Relaxed structures: P63/mmc Zr(0001) on Fd-3m C(110)

8 cells of Zr(0001) on 8 of C(110), with [1-540] along [3-3-2]; the film is strained by +2.1% and −3.3% in the plane and +0.1% along its normal. The learned potential PET-MAD placed the film on the substrate, for up to three pairs of terminations. DFT then relaxed up to 6 Å on each side of the interface, with the rest of the substrate held and the rest of the film rigid, and the same atoms of each slab alone.

The strained slab of P63/mmc Zr(0001) alone (Zr40), relaxed in r2SCAN+rVV10:
40
Lattice="-7.5494 -3.5588 0 5.0329 -7.1176 0 0 0 24" pbc="T T F"
Zr 0.466 -8.88 6.947
Zr -2.673 -7.998 6.942
Zr 2.662 -6.675 6.939
Zr -0.485 -5.786 6.941
Zr -3.622 -4.898 6.934
Zr -6.773 -4.01 6.935
Zr 1.725 -3.545 6.946
Zr -1.423 -2.654 6.948
Zr -3.013 -9.874 9.366
Zr -0.811 -7.648 9.383
Zr -3.952 -6.76 9.374
Zr 1.39 -5.425 9.369
Zr -1.758 -4.533 9.371
Zr -4.9 -3.649 9.363
Zr 0.449 -2.31 9.38
Zr -2.698 -1.418 9.382
Zr 0.461 -8.864 12.002
Zr -2.685 -7.974 12.002
Zr 2.662 -6.64 12.002
Zr -0.483 -5.75 12.002
Zr -3.629 -4.86 12.002
Zr -6.774 -3.97 12.002
Zr 1.719 -3.526 12.002
Zr -1.427 -2.636 12.002
Zr -3.031 -9.84 14.614
Zr -0.83 -7.616 14.614
Zr -3.975 -6.726 14.614
Zr 1.372 -5.391 14.614
Zr -1.773 -4.502 14.614
Zr -4.919 -3.612 14.614
Zr 0.429 -2.277 14.614
Zr -2.717 -1.388 14.614
Zr 0.462 -8.878 17.042
Zr -2.683 -7.989 17.042
Zr 2.664 -6.654 17.042
Zr -0.481 -5.764 17.042
Zr -3.627 -4.875 17.042
Zr -6.773 -3.985 17.042
Zr 1.72 -3.54 17.042
Zr -1.425 -2.65 17.042
